Relaxed crystal structures

NaHfON (R3m), relaxed in r2SCAN:
{"group": "R3m", "cell": {"a": 3.223, "c": 16.716}, "sites": [["Na", "3a", 0, 0, 0], ["Hf", "3a", 0, 0, 0.5036], ["N", "3a", 0, 0, 0.2293], ["O", "3a", 0, 0, 0.7624]]}

NaHfON (R-3m), relaxed in r2SCAN:
{"group": "R-3m", "cell": {"a": 3.223, "c": 33.425}, "sites": [["Na", "3a", 0, 0, 0], ["Na", "3b", 0, 0, 0.5], ["Hf", "6c", 0, 0, 0.2513], ["N", "6c", 0, 0, 0.3861], ["O", "6c", 0, 0, 0.1197]]}

NaHfON (P21/m), relaxed in r2SCAN:
{"group": "P2_1/m", "cell": {"a": 5.603, "b": 3.23, "c": 5.87, "beta": 108.57}, "sites": [["Hf", "2e", 0.7663, 0.75, 0.009], ["Na", "2e", 0.2511, 0.75, 0.501], ["N", "2e", 0.0175, 0.75, 0.8026], ["O", "2e", 0.486, 0.75, 0.1993]]}

NaHfON (P3m1), relaxed in r2SCAN:
{"group": "P3m1", "cell": {"a": 3.215, "c": 11.331}, "sites": [["Hf", "1a", 0, 0, 0], ["N", "1b", "1/3", "2/3", 0.0879], ["Na", "1c", "2/3", "1/3", 0.2396], ["O", "1a", 0, 0, 0.383], ["Hf", "1b", "1/3", "2/3", 0.4922], ["N", "1c", "2/3", "1/3", 0.5802], ["Na", "1a", 0, 0, 0.7339], ["O", "1c", "2/3", "1/3", 0.8893]]}
